Relaxed surfaces of NaBi2FeO6 (R3)

Miller indices refer to the conventional cell with roughly a = 5.6 Å, c = 15.6 Å. A slab's termination, or an adsorbate's site, needn't be the most stable one. Unless it was free, the lattice is the bulk crystal's, which may come from another functional.

A (0001) slab (8 Bi, 4 Fe, 4 Na and 24 O atoms), relaxed in r2SCAN with the first 16 atoms held:
40
Lattice="5.5152 0 0 0.0016 9.553 0 0 0 24.1551" pbc="T T F"
O 4.593 1.898 10.755
O 1.582 3.023 10.757
O 4.87 4.629 10.757
O 1.836 6.674 10.755
O 4.34 7.8 10.757
O 2.114 9.406 10.757
Na 2.763 4.775 11.641
Na 0.006 9.552 11.641
Bi 0.005 3.183 12.514
Bi 2.764 7.959 12.514
O 3.854 0.225 13.531
O 1.034 1.327 13.53
O 3.398 3.218 13.531
O 1.098 5.002 13.531
O 3.793 6.104 13.53
O 0.641 7.995 13.531
Bi 2.772 4.768 7.459
Bi 0.015 9.544 7.459
O 0.836 1.665 8.419
O 3.792 3.22 8.419
O 0.927 4.667 8.417
O 3.595 6.442 8.419
O 1.036 7.996 8.419
O 3.685 9.443 8.417
Fe 0.008 3.159 9.456
Fe 2.767 7.935 9.456
Bi 2.761 1.583 9.758
Bi 0.004 6.359 9.758
Fe 2.704 1.546 14.703
Fe 5.463 6.323 14.703
Bi 2.723 4.73 14.848
Bi 5.481 9.507 14.848
O 1.749 0.266 15.821
O 4.242 1.417 15.757
O 2.016 3.029 15.774
O 4.507 5.042 15.821
O 1.485 6.193 15.757
O 4.775 7.806 15.774
Na 5.444 3.143 16.56
Na 2.687 7.92 16.56

A (0001) slab (8 Bi, 4 Fe, 4 Na and 24 O atoms), relaxed in r2SCAN with the first 22 atoms held:
40
Lattice="5.5152 0 0 0.0016 9.553 0 0 0 24.1551" pbc="T T F"
Bi 2.772 4.768 6.209
Bi 0.015 9.544 6.209
O 0.836 1.665 7.169
O 3.792 3.22 7.169
O 0.927 4.667 7.167
O 3.595 6.442 7.169
O 1.036 7.996 7.169
O 3.685 9.443 7.167
Fe 0.008 3.159 8.206
Fe 2.767 7.935 8.206
Bi 2.761 1.583 8.508
Bi 0.004 6.359 8.508
O 4.593 1.898 9.505
O 1.582 3.023 9.507
O 4.87 4.629 9.507
O 1.836 6.674 9.505
O 4.34 7.8 9.507
O 2.114 9.406 9.507
Na 2.763 4.775 10.391
Na 0.006 9.552 10.391
Bi 0.005 3.183 11.264
Bi 2.764 7.959 11.264
O 3.442 3.283 12.163
O 0.685 8.059 12.163
O 3.739 0.252 12.333
O 0.982 5.029 12.333
O 1.18 1.386 12.425
O 3.939 6.162 12.425
Fe 2.733 1.456 13.515
Fe 5.492 6.232 13.515
Bi 2.777 4.684 13.573
Bi 0.02 9.461 13.573
O 4.281 1.347 14.519
O 2.125 2.945 14.511
O 1.524 6.124 14.519
O 4.883 7.721 14.511
O 1.748 0.163 14.656
O 4.506 4.94 14.656
Na 0.011 3.059 15.307
Na 2.769 7.835 15.307

A (0001) slab (8 Bi, 4 Fe, 4 Na and 24 O atoms), relaxed in r2SCAN with the first 22 atoms held:
40
Lattice="5.5152 0 0 0.0016 9.553 0 0 0 24.1551" pbc="T T F"
Na 5.444 3.143 6.345
Na 2.687 7.92 6.345
O 1.749 0.266 7.084
O 4.242 1.417 7.148
O 2.016 3.029 7.131
O 4.507 5.042 7.084
O 1.485 6.193 7.148
O 4.775 7.806 7.131
Bi 2.723 4.73 8.057
Bi 5.481 9.507 8.057
Fe 2.704 1.546 8.202
Fe 5.463 6.323 8.202
O 3.854 0.225 9.374
O 1.034 1.327 9.375
O 3.398 3.218 9.374
O 1.098 5.002 9.374
O 3.793 6.104 9.375
O 0.641 7.995 9.374
Bi 0.005 3.183 10.391
Bi 2.764 7.959 10.391
Na 2.763 4.775 11.264
Na 0.006 9.552 11.264
O 4.871 4.589 12.148
O 2.115 9.365 12.148
O 4.634 1.912 12.187
O 1.556 3.032 12.186
O 1.877 6.689 12.187
O 4.315 7.809 12.186
Bi 2.765 1.57 13.138
Bi 0.008 6.346 13.138
Fe 0.012 3.149 13.483
Fe 2.771 7.926 13.483
O 0.856 1.653 14.507
O 3.782 3.203 14.501
O 0.918 4.674 14.507
O 3.614 6.429 14.507
O 1.026 7.98 14.501
O 3.676 9.45 14.507
Bi 2.771 4.758 15.458
Bi 0.015 9.535 15.458

A (0001) slab with OH added as an adsorbate (8 Bi, 4 Fe, 1 H, 4 Na and 25 O atoms, net moment 0.2 μB), relaxed in r2SCAN with the first 22 atoms held:
42
Lattice="5.5152 0 0 0.0016 9.553 0 0 0 24.1551" pbc="T T F"
Na 5.444 3.143 6.345
Na 2.687 7.92 6.345
O 1.749 0.266 7.084
O 4.242 1.417 7.148
O 2.016 3.029 7.131
O 4.507 5.042 7.084
O 1.485 6.193 7.148
O 4.775 7.806 7.131
Bi 2.723 4.73 8.057
Bi 5.481 9.507 8.057
Fe 2.704 1.546 8.202
Fe 5.463 6.323 8.202
O 3.854 0.225 9.374
O 1.034 1.327 9.375
O 3.398 3.218 9.374
O 1.098 5.002 9.374
O 3.793 6.104 9.375
O 0.641 7.995 9.374
Bi 0.005 3.183 10.391
Bi 2.764 7.959 10.391
Na 2.763 4.775 11.264
Na 0.006 9.552 11.264
O 4.572 1.923 12.225
O 4.367 7.768 12.175
O 2.157 9.375 12.207
O 1.536 3.002 12.256
O 4.867 4.647 12.274
O 1.844 6.639 12.313
Bi 2.743 1.572 13.175
Bi 0.012 6.373 13.246
Fe 5.468 3.189 13.524
Fe 2.842 7.909 13.539
O 0.868 1.585 14.502
O 3.67 3.091 14.504
O 0.841 4.71 14.517
O 3.895 6.623 14.539
O 1.025 7.949 14.492
O 3.635 9.538 14.488
Bi 5.491 9.487 15.473
Bi 2.622 4.532 15.689
H 1.371 2.414 16.152
O 1.724 3.022 16.822

A (0001) slab (8 Bi, 4 Fe, 4 Na and 24 O atoms), relaxed in r2SCAN with the first 22 atoms held:
40
Lattice="5.5152 0 0 0.0016 9.553 0 0 0 24.1551" pbc="T T F"
Na 5.444 3.143 6.345
Na 2.687 7.92 6.345
O 1.749 0.266 7.084
O 4.242 1.417 7.148
O 2.016 3.029 7.131
O 4.507 5.042 7.084
O 1.485 6.193 7.148
O 4.775 7.806 7.131
Bi 2.723 4.73 8.057
Bi 5.481 9.507 8.057
Fe 2.704 1.546 8.202
Fe 5.463 6.323 8.202
O 3.854 0.225 9.374
O 1.034 1.327 9.375
O 3.398 3.218 9.374
O 1.098 5.002 9.374
O 3.793 6.104 9.375
O 0.641 7.995 9.374
Bi 0.005 3.183 10.391
Bi 2.764 7.959 10.391
Na 2.763 4.775 11.264
Na 0.006 9.552 11.264
O 4.569 2.002 12.095
O 2.175 9.301 12.148
O 1.489 3.056 12.163
O 4.846 4.673 12.178
O 1.877 6.625 12.218
O 4.386 7.784 12.211
Bi 0.046 6.343 13.136
Bi 2.727 1.615 13.175
Fe 5.473 3.145 13.474
Fe 2.796 7.978 13.485
O 0.921 4.796 14.421
O 0.594 1.589 14.503
O 3.786 6.435 14.459
O 0.969 7.853 14.451
O 3.812 3.362 14.552
O 3.602 9.277 14.668
Bi 2.787 4.883 15.44
Bi 5.482 9.438 15.495

A (0001) slab (8 Bi, 4 Fe, 4 Na and 24 O atoms), relaxed in HSE06+D4 with the first 22 atoms held:
40
Lattice="5.5152 0 0 0.0016 9.553 0 0 0 24.1551" pbc="T T F"
Na 5.444 3.143 6.345
Na 2.687 7.92 6.345
O 1.749 0.266 7.084
O 4.242 1.417 7.148
O 2.016 3.029 7.131
O 4.507 5.042 7.084
O 1.485 6.193 7.148
O 4.775 7.806 7.131
Bi 2.723 4.73 8.057
Bi 5.481 9.507 8.057
Fe 2.704 1.546 8.202
Fe 5.463 6.323 8.202
O 3.854 0.225 9.374
O 1.034 1.327 9.375
O 3.398 3.218 9.374
O 1.098 5.002 9.374
O 3.793 6.104 9.375
O 0.641 7.995 9.374
Bi 0.005 3.183 10.391
Bi 2.764 7.959 10.391
Na 2.763 4.775 11.264
Na 0.006 9.552 11.264
O 4.55 2.039 12.046
O 1.461 3.052 12.098
O 4.856 4.691 12.148
O 2.175 9.291 12.126
O 1.866 6.615 12.223
O 4.395 7.772 12.209
Bi 2.704 1.61 13.099
Bi 0.047 6.348 13.099
Fe 5.446 3.158 13.437
Fe 2.797 7.97 13.459
O 0.577 1.583 14.429
O 0.916 4.807 14.363
O 3.799 6.419 14.411
O 0.947 7.85 14.407
O 3.786 3.376 14.498
O 3.598 9.282 14.626
Bi 2.776 4.888 15.371
Bi 5.47 9.446 15.42

A (0001) slab with OH added as an adsorbate (8 Bi, 4 Fe, 1 H, 4 Na and 25 O atoms, net moment 0.3 μB), relaxed in HSE06+D4 with the first 22 atoms held:
42
Lattice="5.5152 0 0 0.0016 9.553 0 0 0 24.1551" pbc="T T F"
Na 5.444 3.143 6.345
Na 2.687 7.92 6.345
O 1.749 0.266 7.084
O 4.242 1.417 7.148
O 2.016 3.029 7.131
O 4.507 5.042 7.084
O 1.485 6.193 7.148
O 4.775 7.806 7.131
Bi 2.723 4.73 8.057
Bi 5.481 9.507 8.057
Fe 2.704 1.546 8.202
Fe 5.463 6.323 8.202
O 3.854 0.225 9.374
O 1.034 1.327 9.375
O 3.398 3.218 9.374
O 1.098 5.002 9.374
O 3.793 6.104 9.375
O 0.641 7.995 9.374
Bi 0.005 3.183 10.391
Bi 2.764 7.959 10.391
Na 2.763 4.775 11.264
Na 0.006 9.552 11.264
O 4.372 7.764 12.21
O 4.552 1.91 12.278
O 1.565 2.985 12.311
O 4.872 4.665 12.331
O 2.146 9.416 12.272
O 1.82 6.626 12.375
Bi 2.75 1.574 13.191
Bi 5.515 6.389 13.269
Fe 5.474 3.206 13.527
Fe 2.844 7.92 13.539
O 3.642 0.033 14.469
O 0.932 1.576 14.502
O 3.64 3.054 14.495
O 0.819 4.709 14.542
O 1.017 7.96 14.501
O 3.922 6.652 14.56
Bi 5.499 9.501 15.442
Bi 2.609 4.515 15.66
H 1.426 2.387 16.182
O 1.755 3.027 16.829

A (0001) slab (8 Bi, 4 Fe, 4 Na and 24 O atoms), relaxed in RPBE with the first 16 atoms held:
40
Lattice="5.642 0 0 0.0049 9.7708 0 0 0 24.3947" pbc="T T F"
O 4.694 1.962 10.886
O 1.61 3.065 10.891
O 5.017 4.728 10.892
O 1.876 6.848 10.886
O 4.433 7.95 10.891
O 2.199 9.613 10.892
Na 2.833 4.88 11.733
Na 0.015 9.765 11.733
Bi 0.014 3.25 12.661
Bi 2.838 8.136 12.661
O 3.918 0.201 13.767
O 1.062 1.392 13.765
O 3.519 3.267 13.769
O 1.099 5.086 13.767
O 3.885 6.278 13.765
O 0.701 8.153 13.769
Bi 0.1 0.156 7.571
Bi 2.923 5.041 7.571
O 0.687 1.992 8.509
O 1.076 4.789 8.457
O 3.51 6.878 8.509
O 3.899 9.674 8.457
O 4.052 3.556 8.608
O 1.233 8.441 8.608
Bi 2.901 1.676 9.742
Fe 0.042 3.324 9.672
Bi 0.083 6.562 9.742
Fe 2.866 8.209 9.672
Fe 2.738 1.61 14.979
Bi 2.766 4.849 15.041
Fe 5.562 6.495 14.979
Bi 5.59 9.735 15.041
O 4.251 1.476 16.005
O 1.433 6.362 16.005
O 1.777 0.391 16.08
O 2.086 3.179 16.09
O 4.6 5.276 16.08
O 4.909 8.064 16.09
Na 5.542 3.271 16.76
Na 2.723 8.156 16.76

A (0001) slab (8 Bi, 4 Fe, 4 Na and 24 O atoms), relaxed in RPBE with the first 22 atoms held:
40
Lattice="5.642 0 0 0.0049 9.7708 0 0 0 24.3947" pbc="T T F"
Bi 0.1 0.156 6.321
Bi 2.923 5.041 6.321
O 1.076 4.789 7.207
O 3.899 9.674 7.207
O 0.687 1.992 7.259
O 3.51 6.878 7.259
O 4.052 3.556 7.358
O 1.233 8.441 7.358
Fe 0.042 3.324 8.422
Fe 2.866 8.209 8.422
Bi 2.901 1.676 8.492
Bi 0.083 6.562 8.492
O 4.694 1.962 9.636
O 1.61 3.065 9.641
O 5.017 4.728 9.642
O 1.876 6.848 9.636
O 4.433 7.95 9.641
O 2.199 9.613 9.642
Na 2.833 4.88 10.483
Na 0.015 9.765 10.483
Bi 0.014 3.25 11.411
Bi 2.838 8.136 11.411
O 4.037 0.057 12.281
O 1.218 4.943 12.281
O 1.095 1.525 12.602
O 3.918 6.411 12.602
O 3.447 3.106 12.819
O 0.629 7.992 12.819
Bi 5.481 0.092 13.821
Bi 2.662 4.978 13.821
Fe 2.611 1.846 13.907
Fe 5.434 6.731 13.907
O 4.222 1.463 14.843
O 1.404 6.348 14.843
O 1.711 0.534 14.871
O 4.535 5.419 14.871
O 1.992 3.334 14.999
O 4.816 8.219 14.999
Na 5.405 3.367 15.571
Na 2.586 8.253 15.571

A (0001) slab with N added as an adsorbate (8 Bi, 4 Fe, 1 N, 4 Na and 24 O atoms, net moment 1 μB), relaxed in RPBE with the first 22 atoms held:
41
Lattice="5.642 0 0 0.0049 9.7708 0 0 0 24.3947" pbc="T T F"
Bi 0.1 0.156 6.321
Bi 2.923 5.041 6.321
O 1.076 4.789 7.207
O 3.899 9.674 7.207
O 0.687 1.992 7.259
O 3.51 6.878 7.259
O 4.052 3.556 7.358
O 1.233 8.441 7.358
Fe 0.042 3.324 8.422
Fe 2.866 8.209 8.422
Bi 2.901 1.676 8.492
Bi 0.083 6.562 8.492
O 4.694 1.962 9.636
O 1.61 3.065 9.641
O 5.017 4.728 9.642
O 1.876 6.848 9.636
O 4.433 7.95 9.641
O 2.199 9.613 9.642
Na 2.833 4.88 10.483
Na 0.015 9.765 10.483
Bi 0.014 3.25 11.411
Bi 2.838 8.136 11.411
O 4.069 0.023 12.191
O 3.887 6.18 12.239
O 1.004 1.54 12.635
O 0.861 7.986 12.781
O 3.216 3.211 12.899
O 0.741 5.148 12.937
Fe 5.337 6.704 13.186
Bi 5.444 0.052 13.825
Fe 2.509 1.844 14.001
Bi 2.538 4.922 14.151
O 4.55 7.663 14.425
O 1.709 0.483 14.932
O 4.151 1.43 14.874
O 1.83 3.207 15.168
Na 2.765 8.404 15.792
Na 5.429 2.986 16.068
O 1.488 6.467 16.207
O 5.516 5.219 16.915
N 0.592 6.223 17.112

A (0001) slab with N added as an adsorbate (8 Bi, 4 Fe, 1 N, 4 Na and 24 O atoms, net moment 0.1 μB), relaxed in RPBE with the first 28 atoms held:
41
Lattice="5.642 0 0 0.0049 9.7708 0 0 0 24.3947" pbc="T T F"
Na 5.542 3.271 6.385
Na 2.723 8.156 6.385
O 1.777 0.391 7.065
O 4.251 1.476 7.14
O 2.086 3.179 7.055
O 4.6 5.276 7.065
O 1.433 6.362 7.14
O 4.909 8.064 7.055
Bi 2.766 4.849 8.104
Bi 5.59 9.735 8.104
Fe 2.738 1.61 8.165
Fe 5.562 6.495 8.165
O 3.918 0.201 9.378
O 1.062 1.392 9.379
O 3.519 3.267 9.376
O 1.099 5.086 9.378
O 3.885 6.278 9.379
O 0.701 8.153 9.376
Bi 0.014 3.25 10.483
Bi 2.838 8.136 10.483
Na 2.833 4.88 11.411
Na 0.015 9.765 11.411
O 4.694 1.962 12.259
O 1.61 3.065 12.253
O 5.017 4.728 12.252
O 1.876 6.848 12.259
O 4.433 7.95 12.253
O 2.199 9.613 12.252
Bi 2.764 1.63 13.325
Bi 5.644 6.499 13.288
Fe 2.837 8.109 13.44
Fe 5.55 3.225 13.489
O 0.806 2.182 14.835
O 3.443 7.211 14.934
O 4.58 4.156 15.127
O 1.595 4.965 16.13
Bi 3.53 5.642 16.342
Bi 0.465 3.182 16.647
N 3.404 2.133 17.501
O 4.322 1.28 17.596
O 2.215 1.658 17.615

A (0001) slab with N added as an adsorbate (8 Bi, 4 Fe, 1 N, 4 Na and 24 O atoms, net moment 1 μB), relaxed in RPBE with the first 28 atoms held:
41
Lattice="5.642 0 0 0.0049 9.7708 0 0 0 24.3947" pbc="T T F"
Na 5.542 3.271 6.385
Na 2.723 8.156 6.385
O 1.777 0.391 7.065
O 4.251 1.476 7.14
O 2.086 3.179 7.055
O 4.6 5.276 7.065
O 1.433 6.362 7.14
O 4.909 8.064 7.055
Bi 2.766 4.849 8.104
Bi 5.59 9.735 8.104
Fe 2.738 1.61 8.165
Fe 5.562 6.495 8.165
O 3.918 0.201 9.378
O 1.062 1.392 9.379
O 3.519 3.267 9.376
O 1.099 5.086 9.378
O 3.885 6.278 9.379
O 0.701 8.153 9.376
Bi 0.014 3.25 10.483
Bi 2.838 8.136 10.483
Na 2.833 4.88 11.411
Na 0.015 9.765 11.411
O 4.694 1.962 12.259
O 1.61 3.065 12.253
O 5.017 4.728 12.252
O 1.876 6.848 12.259
O 4.433 7.95 12.253
O 2.199 9.613 12.252
Bi 2.883 1.547 13.338
Fe 0.204 3.339 13.448
Bi 0.01 6.598 13.403
Fe 2.755 8.143 13.478
O 0.805 1.854 14.447
O 3.749 9.514 14.446
O 1.338 8.321 14.473
O 1.192 4.725 14.628
O 3.54 6.768 14.669
O 4.423 3.552 14.969
N 3.815 2.386 15.413
Bi 5.245 0.604 15.661
Bi 2.844 5.133 15.739

A (0001) slab with N added as an adsorbate (8 Bi, 4 Fe, 1 N, 4 Na and 24 O atoms, net moment 3 μB), relaxed in RPBE with the first 28 atoms held:
41
Lattice="5.642 0 0 0.0049 9.7708 0 0 0 24.3947" pbc="T T F"
Na 5.542 3.271 6.385
Na 2.723 8.156 6.385
O 1.777 0.391 7.065
O 4.251 1.476 7.14
O 2.086 3.179 7.055
O 4.6 5.276 7.065
O 1.433 6.362 7.14
O 4.909 8.064 7.055
Bi 2.766 4.849 8.104
Bi 5.59 9.735 8.104
Fe 2.738 1.61 8.165
Fe 5.562 6.495 8.165
O 3.918 0.201 9.378
O 1.062 1.392 9.379
O 3.519 3.267 9.376
O 1.099 5.086 9.378
O 3.885 6.278 9.379
O 0.701 8.153 9.376
Bi 0.014 3.25 10.483
Bi 2.838 8.136 10.483
Na 2.833 4.88 11.411
Na 0.015 9.765 11.411
O 4.694 1.962 12.259
O 1.61 3.065 12.253
O 5.017 4.728 12.252
O 1.876 6.848 12.259
O 4.433 7.95 12.253
O 2.199 9.613 12.252
Bi 2.804 1.558 13.355
Fe 5.604 3.192 13.425
Bi 0.078 6.479 13.433
Fe 2.988 8.128 13.492
O 0.723 1.788 14.516
N 4.646 3.583 14.785
O 3.541 6.829 14.795
O 3.857 9.642 14.754
O 1.146 8.391 15.121
O 1.005 5.372 15.45
Bi 5.576 0.252 15.803
O 4.305 3.564 15.91
Bi 2.134 6.774 16.33

A (0001) slab with H added as an adsorbate (8 Bi, 4 Fe, 1 H, 4 Na and 24 O atoms, net moment 1 μB), relaxed in RPBE with the first 22 atoms held:
41
Lattice="5.642 0 0 0.0049 9.7708 0 0 0 24.3947" pbc="T T F"
Bi 0.1 0.156 6.321
Bi 2.923 5.041 6.321
O 1.076 4.789 7.207
O 3.899 9.674 7.207
O 0.687 1.992 7.259
O 3.51 6.878 7.259
O 4.052 3.556 7.358
O 1.233 8.441 7.358
Fe 0.042 3.324 8.422
Fe 2.866 8.209 8.422
Bi 2.901 1.676 8.492
Bi 0.083 6.562 8.492
O 4.694 1.962 9.636
O 1.61 3.065 9.641
O 5.017 4.728 9.642
O 1.876 6.848 9.636
O 4.433 7.95 9.641
O 2.199 9.613 9.642
Na 2.833 4.88 10.483
Na 0.015 9.765 10.483
Bi 0.014 3.25 11.411
Bi 2.838 8.136 11.411
O 1.2 4.945 12.185
O 1.349 1.492 12.538
O 3.847 0.426 12.633
O 3.833 6.431 12.563
O 3.651 3.228 12.669
O 0.55 7.939 12.795
Fe 2.768 1.675 13.642
Bi 2.658 4.871 13.706
Fe 5.353 6.741 13.923
Bi 5.636 0.087 13.979
O 2.003 3.07 14.676
O 2.152 0.454 14.792
O 1.298 6.077 14.824
O 4.324 5.483 14.909
O 4.396 1.808 15.062
O 4.873 8.125 15.092
Na 2.629 7.899 15.45
Na 5.64 3.75 15.529
H 3.854 1.397 15.759

A (0001) slab with H added as an adsorbate (8 Bi, 4 Fe, 1 H, 4 Na and 24 O atoms, net moment 1 μB), relaxed in RPBE with the first 22 atoms held:
41
Lattice="5.642 0 0 0.0049 9.7708 0 0 0 24.3947" pbc="T T F"
Bi 0.1 0.156 6.321
Bi 2.923 5.041 6.321
O 1.076 4.789 7.207
O 3.899 9.674 7.207
O 0.687 1.992 7.259
O 3.51 6.878 7.259
O 4.052 3.556 7.358
O 1.233 8.441 7.358
Fe 0.042 3.324 8.422
Fe 2.866 8.209 8.422
Bi 2.901 1.676 8.492
Bi 0.083 6.562 8.492
O 4.694 1.962 9.636
O 1.61 3.065 9.641
O 5.017 4.728 9.642
O 1.876 6.848 9.636
O 4.433 7.95 9.641
O 2.199 9.613 9.642
Na 2.833 4.88 10.483
Na 0.015 9.765 10.483
Bi 0.014 3.25 11.411
Bi 2.838 8.136 11.411
O 1.142 4.936 12.204
O 3.435 3 12.544
O 3.819 0.24 12.582
O 1.213 1.388 12.612
O 3.97 6.536 12.653
O 0.643 8.131 12.827
Fe 2.845 1.748 13.641
Bi 2.653 4.96 13.753
Bi 5.553 0.111 13.874
Fe 5.366 6.781 14.001
O 4.417 1.725 14.73
O 2.086 2.938 14.74
O 1.304 6.224 14.847
O 1.951 0.315 14.979
O 4.432 5.706 15.071
O 4.925 8.353 15.146
Na 5.57 3.701 15.41
Na 2.713 7.915 15.55
H 1.867 0.96 15.704

A (12-35) slab (16 Bi, 8 Fe, 8 Na and 48 O atoms, net moment 1.7 μB), relaxed in r2SCAN+rVV10+U with the first 28 atoms held:
80
Lattice="5.9934 0 0 -2.5237 14.3313 0 0 0 27.0733" pbc="T T F"
O -0.798 12.972 11.306
O -0.217 10.002 11.403
Bi -0.064 3.155 11.57
Fe 0.723 11.737 11.628
O 2.662 10.965 11.912
O 0.788 6.537 12.061
Bi 2.764 5.764 12.447
Na 0.029 0.005 12.535
O 3.736 7.594 12.713
O 4.342 4.441 12.798
O 1.726 3.918 12.857
O 2.307 0.948 12.953
Bi -0.064 8.432 13.121
Fe 3.247 2.683 13.178
O 5.186 1.911 13.462
O 0.788 11.814 13.611
Bi 2.764 11.041 13.997
Na 0.029 5.282 14.086
O -1.651 9.718 14.348
O -2.257 12.871 14.263
O 1.726 9.195 14.407
O 2.307 6.225 14.504
Fe 3.247 7.96 14.729
Bi -0.064 13.709 14.671
O -0.807 7.188 15.012
O 3.311 2.76 15.162
Bi 5.287 1.986 15.548
Na 0.029 10.559 15.636
O 4.285 4.988 7.573
O 1.58 2.769 7.813
Na 1.186 13.228 7.948
Bi 0.082 4.14 8.03
O 1.168 5.944 8.11
O 5.147 2.306 8.548
Bi 3.341 6.744 8.572
O 3.303 13.706 8.614
Fe 0.649 1.151 8.704
O 2.527 0.447 8.885
Na 3.268 3.395 9.135
O -1.767 10.718 9.191
Bi 0.195 9.579 9.296
O 1.363 11.543 9.654
O -0.937 7.616 9.77
O 1.774 8.128 9.791
O -0.155 4.715 10.024
Fe 0.653 6.52 10.076
Bi 3.354 12.278 10.106
O 2.725 5.592 10.302
O 0.8 1.303 10.648
Bi 2.786 0.522 10.901
Na 3.486 9.061 10.951
O 3.716 2.347 11.179
O 1.858 13.505 11.345
O 0.18 3.846 15.77
O 4.265 0.134 15.898
O 0.891 0.694 15.866
O 2.4 11.469 16.11
Fe 3.276 13.241 16.287
Bi 2.601 4.688 16.353
O -0.807 12.545 16.649
O 3.338 8 16.739
Bi -0.644 7.24 17.094
O 0.361 9.066 17.127
Na 2.47 1.606 17.225
O 0.965 5.972 17.458
O 4.931 2.374 17.702
Fe -0.02 4.165 17.688
O 4.362 5.374 17.674
Bi 2.594 9.855 17.867
O 1.699 3.575 18.056
O 3.236 13.567 18.219
Bi -0.616 12.651 18.748
O 0.922 11.043 18.834
O 3.043 0.261 18.912
Na 2.683 6.742 18.996
Fe -0.043 9.438 19.042
O -1.589 10.484 18.992
O -1.026 7.89 19.079
Bi 4.947 0.852 19.224
O 1.557 8.691 19.455

A (11-23) slab (12 Bi, 6 Fe, 6 Na and 36 O atoms), relaxed in r2SCAN+rVV10+U with the first 22 atoms held:
60
Lattice="5.9934 0 0 2.5237 9.186 0 0 0 28.9127" pbc="T T F"
Na 6.969 6.318 11.828
Bi 0.882 3.051 12.247
O 4.682 3.808 12.791
O 3.608 0.35 13.012
O 5.288 6.93 13.239
Fe 4.193 8.727 13.161
O 2.672 7.455 13.27
Bi 3.71 5.567 13.362
O 1.734 4.74 13.612
O 0.729 1.213 13.676
Na 4.445 2.072 14.246
Bi 6.876 7.99 14.666
O 4.682 8.748 15.209
O 3.608 5.29 15.43
Fe 1.669 4.481 15.58
O 2.765 2.684 15.658
O 6.141 3.209 15.688
Bi 1.186 1.321 15.78
O 5.203 0.493 16.03
O 6.722 6.153 16.094
Na 4.445 7.012 16.665
Bi 4.352 3.744 17.085
Bi 3.403 2.328 7.524
O 1.489 2.857 7.92
O 2.666 8.72 8.308
Bi 6.392 4.741 8.405
O 5.352 6.939 8.404
O 1.954 6.236 8.648
Fe 6.951 7.986 8.613
O 3.396 0.624 8.808
O 4.215 3.753 8.778
Na 0.909 1.308 9.41
Bi 3.616 7.283 9.601
O 6.145 4.531 10.5
O 7.155 8.086 10.53
Fe 4.243 3.801 10.728
O 5.316 1.976 10.891
O 2.681 2.519 10.92
Bi 3.707 0.672 10.984
O 3.342 5.511 11.232
O 4.272 8.935 11.159
O 2.144 4.489 17.648
O 1.127 1.021 17.886
Fe 5.236 0.209 18.003
Bi 7.175 6.249 18.188
O 2.769 7.621 18.161
O 6.155 8.177 18.157
O 5.217 5.396 18.343
O 4.307 1.885 18.468
Na 1.861 2.972 19.367
Bi 4.491 8.696 19.58
O 5.719 0.308 20.222
O 6.872 5.967 20.242
Fe 5.15 5.178 20.322
O 3.7 4.075 20.391
Bi 4.634 2.093 20.497
O 6.123 3.526 20.678
O 4.338 6.719 20.773
O 2.868 1.173 20.89
Na 2.209 7.295 21.343

A (11-20) slab (16 Bi, 8 Fe, 8 Na and 48 O atoms), relaxed in r2SCAN+rVV10+U with the first 32 atoms held:
80
Lattice="9.5264 0 0 -3.1755 10.1661 0 0 0 25.3353" pbc="T T F"
O 0.145 0.861 10.67
O 3.32 5.944 10.67
Bi 7.939 1.825 11.33
Fe 1.588 2.246 11.33
Bi 4.763 4.166 11.33
Na 7.939 5.048 11.33
Bi 1.588 6.908 11.33
Fe 4.763 7.329 11.33
Bi -1.588 9.249 11.33
Na 1.588 10.131 11.33
O -0.042 3.189 11.964
O 3.133 8.272 11.964
O 2.951 3.189 12.425
O 6.617 3.189 12.353
O 0.267 8.272 12.353
O 6.126 8.272 12.425
O 1.737 0.861 12.91
O 4.913 5.944 12.91
O 7.644 0.861 13.161
O 1.293 5.944 13.161
O 4.908 0.861 13.42
O -1.443 5.944 13.42
Bi 3.175 1.825 14.08
Fe 6.351 2.246 14.08
Bi 0 4.166 14.08
Na 3.175 5.048 14.08
Bi 6.351 6.908 14.08
Fe 0 7.329 14.08
Bi 3.175 9.249 14.08
Na 6.351 10.131 14.08
O 4.721 3.189 14.714
O -1.63 8.272 14.714
O 1.659 2.098 7.478
O 4.835 7.181 7.478
O 7.603 0.721 7.778
O 1.252 5.804 7.778
O 4.876 0.868 7.952
O -1.475 5.951 7.952
Na 0.26 0.4 8.326
Na 3.435 5.483 8.326
Bi 0.349 4.038 8.524
Bi 3.524 9.121 8.523
Bi 3.28 1.938 8.649
Bi 6.456 7.021 8.649
Fe 6.428 1.942 8.663
Fe 0.077 7.025 8.663
O 4.81 3.314 9.029
O -1.541 8.397 9.029
O 7.677 3.081 9.66
O 1.326 8.164 9.66
O 2.017 3.411 9.788
O 5.192 8.494 9.788
O 6.483 0.72 10.224
O 0.132 5.803 10.224
O 2.871 0.91 10.4
O 6.047 5.993 10.4
O 1.85 3.223 15.024
O 5.025 8.306 15.024
O 7.661 3.249 15.139
O 1.31 8.332 15.139
O 6.637 0.819 15.588
O 0.286 5.902 15.588
O 2.856 0.846 15.871
O 6.032 5.929 15.871
O 0.201 0.798 16.396
O 3.377 5.881 16.396
Bi 7.999 1.967 16.747
Fe 1.611 2.357 16.737
Bi 1.648 7.05 16.747
Fe 4.787 7.44 16.737
Bi 4.745 3.943 16.843
Bi -1.606 9.026 16.842
Na 4.966 0.408 17.148
Na -1.385 5.49 17.148
O -0.028 3.268 17.344
O 3.147 8.351 17.344
O 3.124 2.905 17.651
O 6.299 7.988 17.651
O 6.334 2.527 17.782
O -0.017 7.61 17.782
